Relaxed structures from a DFT study of interstitial O near the interface of amorphous HfO2 on amorphous In3GaZn2O8

They can include metastable forms and reference structures, such as a clean host or a free molecule. Learned potentials proposed many of the starting structures, and made any amorphous part.

A periodic cell (Ga10Hf40In30O161Zn20, charge -1, net moment 1 μB), relaxed in r2SCAN:
261
Lattice="11 0 0 0 11 0 0 0 26.6804" pbc="T T T"
O 4.362 5.752 0.321
In 1.734 9.263 0.263
O 5.077 0.032 0.529
O 3.477 8.268 0.722
Ga 0.845 4.097 0.757
O 10.521 5.409 0.927
In 9.631 1.846 0.953
Zn 5.076 1.895 1.095
O 0.417 7.791 1.133
O 7.009 5.307 1.437
Zn 6.908 7.392 1.438
O 7.432 9.67 1.502
O 8.856 7.346 1.589
In 9.62 9.4 1.798
O 0.595 2.624 1.927
In 4.87 9.511 1.949
O 0.704 10.223 1.901
In 1.89 0.963 1.974
O 1.952 5.065 1.991
In 3.663 6.515 2.099
Zn 7.225 0.438 2.283
In 8.891 5.269 2.343
O 3.575 2.168 2.425
Ga 0.738 6.463 2.417
O 9.243 0.421 2.487
O 6.43 2.288 2.525
Zn 5.937 4.131 2.478
O 9.149 3.205 2.762
O 5.385 7.616 2.768
O 3.131 10.417 2.926
Zn 3.029 3.809 3.296
O 2.123 7.351 3.297
O 4.6 5.03 3.469
O 5.783 10.716 3.538
O 10.509 5.929 3.675
In 1.536 9.261 3.697
Zn 4.24 0.859 3.836
O 10.261 9.088 3.888
Zn 7.764 2.443 3.977
In 10.998 3.375 3.991
O 7.882 5.616 4.238
O 0.691 1.27 4.269
In 9.941 0.125 4.52
In 5.76 6.583 4.668
In 9.233 7.376 4.67
O 1.856 3.952 4.787
O 8.001 0.692 4.943
O 7.279 8.095 4.872
In 6.631 9.945 5.315
O 3.491 1.339 5.492
O 9.776 3.639 5.634
O 7.035 3.094 5.681
O 3.828 6.912 5.67
O 1.839 9.312 5.751
Ga 8.072 4.649 5.858
In 1.532 1.136 6.236
In 2.603 5.264 6.224
O 4.735 9.706 6.32
O 6.306 5.513 6.368
O 10.644 0.029 6.519
Ga 3.342 8.47 6.514
O 9.89 7.932 6.552
Ga 4.251 0.406 6.908
Zn 5.487 3.583 6.878
In 7.614 1.421 6.961
Zn 0.313 9.162 6.978
O 7.451 10.346 7.201
O 5.557 1.566 7.42
O 8.813 5.307 7.44
O 3.816 4.233 7.504
O 0.994 5.522 7.459
In 10.564 3.964 7.667
O 2.721 0.279 7.894
O 0.842 2.245 7.915
Ga 9.125 7.047 7.934
O 9.066 2.313 8.078
Zn 6.34 6.053 8.183
O 2.819 8.081 8.239
In 10.292 0.562 8.567
O 7.518 7.549 8.739
O 6.325 4.064 8.799
O 0.482 9.75 8.852
Zn 1.456 6.708 8.964
In 7.015 9.667 9.096
O 10.395 7.003 9.273
Zn 5.413 1.292 9.439
Zn 2.108 1.921 9.359
In 2.632 9.771 9.519
In 4.304 4.438 9.567
O 4.974 10.361 9.584
O 7.284 1.177 9.711
O 9.039 10.013 9.726
In 8.004 3.332 9.758
O 10.026 4.217 9.791
O 5.261 6.414 9.827
O 3.971 2.417 9.876
O 2.631 5.621 10.212
Ga 10.493 8.779 10.242
O 10.408 1.189 10.518
O 2.293 0.43 10.731
O 1.325 8 10.676
Ga 9.777 5.883 10.765
In 6.994 7.052 11.016
In 3.739 7.158 11.121
O 1.632 2.933 11.167
O 7.981 5.236 11.158
O 6.66 9.092 11.179
In 8.517 0.538 11.279
O 9.148 7.636 11.32
O 3.544 9.133 11.549
In 10.587 3.009 11.614
Ga 5.149 10.11 11.582
Zn 0.748 0.363 11.847
O 8.472 2.672 11.771
In 3.55 1.893 11.928
O 10.784 9.667 12.045
O 4.053 4.056 12.063
In 2.016 4.756 12.089
O 5.429 0.884 12.226
O 10.852 5.217 12.152
O 5.385 6.739 12.537
In 1.327 8.325 12.752
Zn 8.008 4.189 12.902
O 10.776 1.462 13.147
O 2.585 6.564 13.124
In 9.124 8.771 13.099
O 8.103 10.699 13.105
Ga 4.958 5.081 13.266
O 2.593 0.97 13.557
O 5.198 9.833 13.638
O 6.365 4.07 13.815
O 10.703 7.474 13.841
O 1.192 3.876 13.912
O 7.706 7.657 14.033
Zn 5.856 8.031 13.984
Hf 6.335 0.412 14.274
Hf 10.95 5.552 14.344
Zn 3.368 10.346 14.34
O 9.168 4.572 14.393
O 2.243 8.759 14.589
Zn 9.702 0.681 14.707
Hf 1.142 1.978 14.687
O 4.273 5.276 14.987
O 5.178 1.925 15.126
Hf 3.1 7.006 15.316
O 0.433 10.924 15.363
O 8.004 0.445 15.492
O 10.4 2.428 15.623
Zn 8.26 6.687 15.552
O 4.876 7.935 15.656
Hf 5.766 3.9 15.794
O 1.475 5.869 15.768
O 5.706 10.697 16.116
O 2.416 2.35 16.225
O 9.992 5.948 16.211
O 3.029 10.705 16.285
O 7.452 2.846 16.435
Hf 9.252 3.86 16.436
O 6.892 5.463 16.379
Hf 1.282 9.758 16.733
Hf 4.284 1.159 16.853
O 7.635 7.914 17.022
O 2.396 7.833 17.184
Hf 5.781 8.929 17.19
O 10.763 8.273 17.35
O 4.565 3.436 17.355
Hf 7.83 1.023 17.453
O 0.165 4.165 17.561
Hf 0.655 6.421 17.585
O 9.521 10.691 17.633
Hf 2.026 3.33 17.903
O 9.356 2.228 18.139
O 8.649 4.729 18.2
O 5.915 1.304 18.287
Hf 7.069 6.042 18.337
Hf 9.029 8.822 18.311
O 5.271 7.402 18.427
O 7.167 9.905 18.468
O 4.488 9.969 18.507
O 1.233 10.691 18.517
O 3.334 1.873 18.669
O 2.192 5.208 18.707
O 0.874 2.191 19.162
Hf 10.339 0.61 19.305
O 5.98 4.806 19.32
Hf 5.187 3.017 19.43
Hf 10.096 3.779 19.418
O 10.709 5.953 19.484
O 8.315 7.222 19.494
Hf 3.682 8.247 19.454
O 8.139 0.512 19.61
O 1.567 7.802 19.785
O 10.022 9.414 20.006
Hf 2.444 0.719 20.091
Hf 6.034 10.843 20.054
O 6.779 2.438 20.518
Hf 1.571 5.856 20.615
O 4.506 1.072 20.713
O 9.779 2.117 20.736
O 8.703 4.587 20.704
O 3.67 6.593 20.656
O 2.702 9.809 20.803
O 5.059 9.069 20.866
O 0.547 0.254 21.026
O 4.262 3.724 21.128
O 0.5 4.083 21.051
Hf 9.312 6.418 21.116
Hf 0.699 9.126 21.21
O 2.287 1.963 21.735
O 6.964 10.641 21.796
O 0.122 7.035 21.889
Hf 7.546 3.483 21.964
Hf 0.313 2.238 22.082
O 8.022 7.633 22.114
Hf 4.422 5.523 22.213
O 6.439 5.188 22.386
O 2.287 5.676 22.526
Hf 4.16 2.179 22.637
Hf 3.939 9.196 22.588
O 2.003 8.593 22.845
O 10.221 9.444 22.82
Hf 8.167 9.529 22.757
O 4.171 0.09 23.138
O 8.896 5.383 23.075
O 6.207 2.4 23.257
O 8.914 2.628 23.303
O 4.837 7.4 23.274
O 4.049 4.082 23.619
O 0.607 0.716 23.737
O 0.445 3.302 23.832
Hf 7.292 6.563 23.8
Hf 1.373 6.894 23.81
O 7.317 8.614 24.347
O 8.623 10.929 24.319
O 3.226 1.891 24.58
Hf 9.723 4.25 24.573
Hf 7.523 1.726 24.679
Hf 10.531 10.279 24.695
O 6.143 0.2 24.94
O 10.963 5.938 24.921
O 3.788 9.232 24.868
O 5.784 5.807 25.002
O 2.829 6.328 25.046
O 0.599 8.531 25.25
Hf 4.137 0.159 25.268
Hf 1.181 1.929 25.269
O 8.053 3.513 25.517
O 8.448 6.216 25.498
Hf 3.868 4.323 25.587
Hf 4.512 7.401 25.575
Hf 7.294 9.917 26.111
O 10.858 0.599 26.218
O 10.61 3.15 26.214
O 9.308 9.163 26.247
O 2.18 3.538 26.297
Zn 6.759 4.688 26.318
O 5.302 3.154 26.353
Hf 10.05 7.131 26.361
O 2.396 0.328 26.515
O 6.035 8.319 26.603
O 7.921 0.983 26.672

A periodic cell (Ga10Hf40In30O161Zn20, charge -1, net moment 1 μB), relaxed in r2SCAN:
261
Lattice="11 0 0 0 11 0 0 0 26.6804" pbc="T T T"
In 1.703 9.264 0.242
O 4.347 5.715 0.308
O 5.004 0.058 0.544
O 3.454 8.268 0.696
Ga 0.821 4.108 0.768
In 9.6 1.854 0.933
O 10.507 5.423 0.936
Zn 5.031 1.921 1.082
O 0.414 7.791 1.117
O 6.994 5.337 1.445
Zn 6.903 7.425 1.44
O 7.405 9.659 1.46
O 8.854 7.366 1.586
In 9.589 9.423 1.775
O 0.562 2.624 1.925
In 4.84 9.514 1.931
O 0.676 10.23 1.887
In 1.862 0.967 1.974
O 1.931 5.064 2.01
In 3.648 6.514 2.071
Zn 7.181 0.445 2.192
In 8.875 5.285 2.339
O 3.542 2.18 2.422
Zn 5.913 4.144 2.45
Ga 0.722 6.474 2.414
O 9.203 0.436 2.477
O 6.401 2.298 2.508
O 9.122 3.217 2.765
O 5.36 7.625 2.76
O 3.104 10.425 2.924
Zn 3.011 3.821 3.303
O 2.116 7.36 3.286
O 4.585 5.037 3.467
O 5.772 10.726 3.515
O 10.498 5.942 3.679
In 1.516 9.263 3.688
Zn 4.229 0.867 3.814
O 10.245 9.105 3.88
Zn 7.725 2.43 3.959
In 10.976 3.389 3.982
O 7.878 5.633 4.243
O 0.671 1.28 4.262
In 9.923 0.138 4.506
In 5.748 6.588 4.656
In 9.219 7.394 4.662
O 1.839 3.938 4.805
O 7.262 8.108 4.869
O 7.989 0.702 4.953
In 6.617 9.963 5.296
O 3.482 1.348 5.476
O 9.78 3.661 5.643
O 7.037 3.102 5.68
O 3.82 6.916 5.677
O 1.827 9.309 5.749
Ga 8.073 4.657 5.853
In 1.523 1.166 6.222
In 2.596 5.269 6.218
O 4.723 9.717 6.314
O 6.298 5.521 6.363
O 10.64 0.046 6.516
Ga 3.333 8.477 6.512
O 9.882 7.939 6.551
Ga 4.241 0.419 6.89
Zn 5.485 3.598 6.866
In 7.611 1.431 6.965
Zn 0.301 9.178 6.97
O 7.431 10.354 7.196
O 5.547 1.577 7.412
O 3.811 4.237 7.502
O 8.803 5.312 7.453
O 1.001 5.535 7.472
In 10.566 3.98 7.665
O 2.717 0.303 7.891
O 0.843 2.259 7.921
Ga 9.133 7.052 7.937
O 9.068 2.325 8.084
Zn 6.346 6.065 8.174
O 2.828 8.095 8.251
In 10.307 0.578 8.563
O 7.525 7.555 8.748
O 6.324 4.079 8.8
O 0.488 9.758 8.855
Zn 1.464 6.724 8.972
In 7.013 9.673 9.088
O 10.404 7.017 9.279
Zn 5.403 1.304 9.423
Zn 2.122 1.932 9.355
In 2.634 9.792 9.513
In 4.302 4.456 9.557
O 4.959 10.373 9.589
O 7.275 1.193 9.696
O 9.043 10.023 9.725
In 8.01 3.355 9.751
O 10.042 4.234 9.797
O 5.265 6.425 9.826
O 3.974 2.438 9.887
O 2.639 5.639 10.233
Ga 10.506 8.793 10.253
O 10.425 1.193 10.522
O 2.305 0.446 10.736
O 1.325 8.009 10.703
Ga 9.801 5.901 10.776
In 7.007 7.059 11.004
In 3.754 7.179 11.121
In 8.517 0.555 11.249
O 1.645 2.951 11.189
O 8.003 5.253 11.162
O 6.64 9.089 11.163
O 9.164 7.656 11.329
In 10.598 3.023 11.601
O 3.538 9.145 11.585
Ga 5.143 10.122 11.569
O 8.485 2.684 11.762
Zn 0.763 0.382 11.859
In 3.556 1.91 11.937
O 4.051 4.067 12.091
In 2.025 4.776 12.112
O 10.806 9.686 12.075
O 5.429 0.886 12.224
O 10.867 5.231 12.174
O 5.399 6.746 12.54
In 1.349 8.341 12.786
Zn 8.047 4.208 12.899
O 8.074 10.695 13.047
In 9.136 8.79 13.105
O 10.808 1.5 13.164
O 2.6 6.582 13.174
Ga 4.984 5.088 13.27
O 2.596 0.984 13.571
O 5.206 9.847 13.659
O 6.392 4.061 13.785
O 10.713 7.492 13.866
O 1.219 3.911 13.961
O 7.725 7.673 14.044
Zn 5.874 8.041 13.98
Hf 6.362 0.405 14.238
O 9.2 4.58 14.402
Hf 10.976 5.579 14.382
Zn 3.381 10.36 14.353
Zn 9.764 0.711 14.686
Hf 1.177 2.013 14.716
O 2.246 8.759 14.668
O 4.322 5.278 15.008
O 5.19 1.905 15.094
Hf 3.15 6.989 15.347
O 8.083 0.368 15.428
O 0.477 10.945 15.393
Zn 8.287 6.701 15.557
O 10.413 2.413 15.677
O 4.904 7.969 15.653
Hf 5.824 3.858 15.77
O 1.49 5.916 15.824
O 2.454 2.377 16.249
O 5.823 10.737 16.155
O 10.002 5.936 16.252
O 3.096 10.721 16.294
O 7.493 2.757 16.365
Hf 9.235 3.86 16.432
O 6.988 5.394 16.367
Hf 1.342 9.747 16.705
Hf 4.36 1.166 16.877
O 7.663 7.894 17.038
Hf 5.83 8.926 17.214
O 2.527 7.826 17.287
O 10.811 8.27 17.336
Hf 7.82 0.887 17.357
O 4.708 3.353 17.359
O 0.126 4.094 17.598
Hf 0.641 6.399 17.654
O 9.518 10.671 17.712
Hf 1.992 3.276 17.946
O 8.633 4.631 18.224
O 5.98 1.231 18.346
O 9.217 2.05 18.321
Hf 7.076 6.001 18.341
Hf 9.057 8.787 18.342
O 5.295 7.325 18.361
O 7.226 9.981 18.438
O 4.512 9.887 18.513
O 1.315 10.657 18.502
O 3.375 1.86 18.698
O 2.188 5.161 18.694
O 0.863 2.096 19.134
Hf 10.45 0.518 19.344
Hf 3.587 8.115 19.284
O 6.028 4.762 19.363
Hf 5.257 2.953 19.458
Hf 10.053 3.671 19.451
O 10.684 5.887 19.498
O 8.322 7.174 19.486
O 1.522 7.705 19.73
O 10.177 9.344 19.937
Hf 2.546 0.629 20.105
Hf 6.086 10.722 20.148
O 6.838 2.351 20.538
Hf 1.558 5.784 20.627
O 3.657 6.549 20.588
O 5.223 8.939 20.734
O 2.818 9.668 20.737
O 4.556 0.992 20.764
O 9.857 1.974 20.776
O 8.732 4.516 20.754
O 7.969 10.668 20.863
O 0.682 0.158 21.045
O 0.52 4.012 21.017
O 4.322 3.686 21.133
Hf 9.312 6.384 21.142
Hf 0.763 9.05 21.238
O 2.319 1.972 21.665
O 0.137 6.991 21.886
Hf 7.483 3.482 21.979
Hf 0.37 2.179 22.093
O 8.044 7.672 22.071
Hf 4.439 5.537 22.181
O 6.451 5.218 22.376
O 6.027 10.032 22.359
O 2.299 5.65 22.513
Hf 8.12 9.627 22.548
Hf 4.063 9.234 22.555
Hf 4.129 2.192 22.669
O 2.051 8.556 22.84
O 10.207 9.433 22.776
O 8.92 5.447 23.079
O 3.866 0.148 23.185
O 4.83 7.371 23.242
O 6.168 2.352 23.252
O 8.835 2.691 23.325
O 4.07 4.11 23.6
O 0.615 0.711 23.73
O 0.412 3.289 23.82
Hf 7.315 6.626 23.798
Hf 1.391 6.887 23.804
O 8.57 10.976 24.195
O 7.399 8.609 24.34
Hf 9.691 4.269 24.58
Hf 10.469 10.274 24.636
Hf 7.485 1.742 24.711
O 3.239 2.002 24.655
O 3.856 9.224 24.834
O 6.089 0.203 24.937
O 10.973 5.937 24.928
O 5.816 5.838 24.995
O 2.83 6.299 25.038
O 0.577 8.539 25.22
Hf 4.082 0.169 25.268
Hf 1.14 1.94 25.281
O 8.461 6.189 25.505
Hf 4.507 7.378 25.546
O 8.054 3.509 25.575
Hf 3.842 4.275 25.57
Hf 7.271 9.869 26.038
O 10.795 0.611 26.176
O 10.595 3.166 26.214
O 9.302 9.184 26.224
O 5.325 3.157 26.334
O 2.146 3.542 26.321
Zn 6.754 4.724 26.317
Hf 10.051 7.142 26.342
O 2.34 0.327 26.491
O 6.016 8.307 26.586
O 7.898 0.953 26.655

A periodic cell (Ga10Hf40In30O161Zn20, charge +2), relaxed in HSE06:
261
Lattice="11 0 0 0 11 0 0 0 26.6804" pbc="T T T"
O 4.407 5.718 0.318
In 1.763 9.199 0.292
O 5.09 10.972 0.528
O 3.54 8.242 0.702
Ga 0.847 4.034 0.764
O 10.518 5.34 0.905
In 9.647 1.776 0.957
Zn 5.093 1.834 1.118
O 0.465 7.715 1.101
O 7.072 5.26 1.406
Zn 6.939 7.355 1.421
O 8.896 7.32 1.531
O 7.466 9.645 1.452
In 9.645 9.358 1.801
O 0.616 2.546 1.911
O 0.736 10.145 1.921
In 1.902 0.896 1.994
O 1.968 5.024 1.968
In 4.871 9.485 1.982
In 3.7 6.474 2.088
Zn 7.244 0.349 2.354
O 3.58 2.106 2.439
Zn 5.98 4.095 2.447
In 8.928 5.239 2.35
Ga 0.779 6.424 2.417
O 9.265 0.368 2.485
O 6.478 2.237 2.502
O 5.415 7.586 2.746
O 9.197 3.176 2.772
O 3.134 10.361 2.954
Zn 3.052 3.776 3.283
O 2.172 7.32 3.264
O 4.634 4.999 3.438
O 5.788 10.656 3.576
O 10.521 5.948 3.654
In 1.572 9.194 3.756
Zn 4.241 0.814 3.853
O 10.287 9.061 3.897
Zn 7.797 2.402 3.962
In 0.012 3.327 4.003
O 7.92 5.61 4.226
O 0.683 1.252 4.302
In 9.966 0.081 4.535
In 5.769 6.553 4.661
In 9.247 7.358 4.685
O 1.863 3.94 4.768
O 8.028 0.637 4.937
O 7.282 8.062 4.889
In 6.641 9.897 5.361
O 3.482 1.297 5.501
O 9.813 3.656 5.647
O 7.078 3.064 5.657
O 3.849 6.865 5.736
Ga 8.1 4.628 5.833
O 1.869 9.175 5.813
In 2.593 5.226 6.223
In 1.536 1.18 6.26
O 6.322 5.46 6.327
O 4.748 9.678 6.375
O 10.687 0.02 6.542
O 9.896 7.923 6.558
Ga 3.389 8.411 6.61
Zn 5.508 3.563 6.841
Ga 4.261 0.391 6.91
In 7.63 1.414 6.932
Zn 0.314 9.158 6.993
O 7.46 10.355 7.222
O 5.575 1.551 7.408
O 8.802 5.317 7.432
O 3.821 4.189 7.473
O 1.012 5.497 7.486
In 10.544 3.963 7.677
O 2.73 0.309 7.899
O 0.84 2.264 7.931
Ga 9.134 7.05 7.938
O 9.062 2.285 8.081
Zn 6.45 6.008 8.135
O 2.93 8.072 8.406
In 10.295 0.557 8.572
O 7.533 7.561 8.743
O 6.352 4.038 8.791
O 0.499 9.732 8.896
Zn 1.404 6.666 9
In 7.041 9.677 9.109
O 10.38 7.005 9.298
Zn 5.424 1.33 9.421
Zn 2.103 2.005 9.389
In 4.332 4.44 9.493
In 2.621 9.887 9.499
O 5.005 10.397 9.594
O 5.306 6.381 9.741
O 7.286 1.2 9.776
In 8.007 3.306 9.773
O 9.992 4.225 9.802
O 9.051 10.029 9.752
O 3.987 2.46 9.919
O 2.685 5.608 10.23
Ga 10.487 8.767 10.272
O 10.404 1.215 10.51
In 3.742 7.314 10.717
O 2.289 0.491 10.756
Ga 9.75 5.886 10.788
O 1.296 7.911 10.758
In 6.955 7.046 10.996
O 1.627 2.983 11.189
O 7.957 5.256 11.19
O 6.647 9.085 11.182
In 8.54 0.554 11.29
O 9.116 7.636 11.331
O 3.529 9.156 11.492
In 10.592 3.038 11.609
Ga 5.14 10.131 11.555
Zn 0.705 0.339 11.799
O 8.489 2.691 11.809
In 3.534 1.934 11.946
In 2.034 4.795 12.101
O 10.754 9.647 12.066
O 5.425 0.927 12.233
O 4.012 4.041 12.222
O 10.853 5.235 12.163
O 5.209 6.805 12.458
In 1.247 8.28 12.798
Zn 8.038 4.221 12.928
O 10.775 1.463 13.124
In 9.046 8.736 13.096
O 8.127 10.731 13.143
Ga 4.947 5.169 13.273
O 2.165 6.436 13.461
O 2.644 0.981 13.597
O 5.183 9.882 13.594
O 1.152 3.837 13.934
O 6.432 4.331 13.916
O 10.589 7.511 13.937
Zn 5.765 8.047 13.936
O 7.623 7.681 14.102
Hf 6.286 0.501 14.177
Hf 0.032 5.598 14.341
O 9.3 4.503 14.405
Zn 3.363 10.305 14.355
Zn 9.642 0.629 14.595
Hf 1.138 1.941 14.616
O 2.164 8.779 14.63
O 4.307 5.403 15.034
O 5.244 2.094 15.121
O 0.34 10.896 15.332
Hf 2.99 6.992 15.377
O 7.927 0.647 15.465
O 4.732 8.077 15.62
O 10.393 2.333 15.669
Zn 8.23 6.816 15.671
Hf 5.775 4.037 15.837
O 1.414 5.796 15.947
O 5.597 10.811 16.017
O 2.391 2.405 16.176
Hf 9.373 3.794 16.342
O 9.885 5.93 16.332
O 2.981 10.758 16.302
O 7.497 3.041 16.52
O 6.936 5.553 16.62
Hf 4.197 1.317 16.749
Hf 1.229 9.757 16.668
O 7.447 8.154 17.024
Hf 5.592 9.133 17.105
O 2.231 7.875 17.213
O 4.454 3.585 17.34
Hf 7.733 1.125 17.378
O 10.597 8.349 17.389
O 0.039 4.152 17.642
Hf 0.517 6.519 17.651
O 9.39 10.807 17.749
Hf 2.045 3.418 17.835
O 5.815 1.427 18.156
O 4.955 7.453 18.24
O 9.221 2.296 18.284
Hf 6.583 6.338 18.405
Hf 8.79 8.963 18.365
O 7.057 10.273 18.431
O 1.174 10.735 18.471
O 3.288 1.95 18.637
O 4.378 9.988 18.559
O 2.137 5.214 18.747
O 0.89 2.229 19.135
Hf 10.444 0.684 19.236
O 5.983 4.813 19.336
O 8.436 6.925 19.316
Hf 5.158 3.013 19.421
O 10.699 5.875 19.537
Hf 3.543 8.258 19.5
Hf 10.285 3.701 19.561
O 7.381 7.89 19.623
O 1.528 7.767 19.857
Hf 2.439 0.723 20.066
O 10.118 8.902 20.056
Hf 5.839 10.769 20.064
O 9.17 9.975 20.325
O 6.79 2.372 20.404
O 8.672 4.505 20.467
O 4.452 1.1 20.672
Hf 1.623 5.813 20.676
O 3.685 6.589 20.664
O 9.835 2.015 20.755
O 2.713 9.808 20.827
O 5.037 9.029 20.856
O 0.543 0.145 20.959
O 4.266 3.699 21.14
O 0.505 4.034 21.153
Hf 9.421 6.256 21.226
Hf 0.807 9.075 21.366
O 7.03 10.671 21.609
O 2.26 1.891 21.735
Hf 7.573 3.414 21.881
O 0.211 6.916 21.968
O 8.17 7.555 22.05
Hf 0.296 2.091 22.199
Hf 4.471 5.474 22.244
O 6.496 5.14 22.335
O 2.362 5.611 22.55
Hf 8.25 9.523 22.575
Hf 4.166 2.147 22.658
Hf 4.005 9.136 22.655
O 10.303 9.367 22.815
O 2.09 8.507 22.878
O 8.948 5.236 22.962
O 4.223 0.05 23.119
O 6.25 2.338 23.154
O 8.967 2.568 23.231
O 4.932 7.348 23.251
O 4.122 4.022 23.64
O 0.627 0.638 23.741
Hf 7.322 6.548 23.763
O 0.48 3.216 23.865
Hf 1.42 6.802 23.87
O 7.384 8.601 24.192
O 8.666 10.875 24.183
Hf 7.573 1.656 24.607
O 3.246 1.825 24.576
Hf 9.747 4.184 24.579
Hf 10.527 10.192 24.722
O 3.877 9.177 24.84
O 6.175 0.169 24.921
O 0.019 5.838 24.935
O 5.845 5.772 24.983
O 2.905 6.253 25.043
O 0.642 8.454 25.243
Hf 4.176 0.109 25.282
Hf 1.209 1.848 25.309
O 8.045 3.461 25.425
O 8.532 6.151 25.368
Hf 3.871 4.281 25.61
Hf 4.582 7.347 25.6
Hf 7.345 9.87 26.058
O 10.892 0.507 26.214
O 10.603 3.065 26.211
O 9.336 9.105 26.2
O 2.179 3.478 26.292
Zn 6.772 4.607 26.301
O 5.289 3.129 26.398
Hf 10.081 7.066 26.363
O 2.421 0.253 26.511
O 6.148 8.242 26.514
O 8.018 0.919 26.559
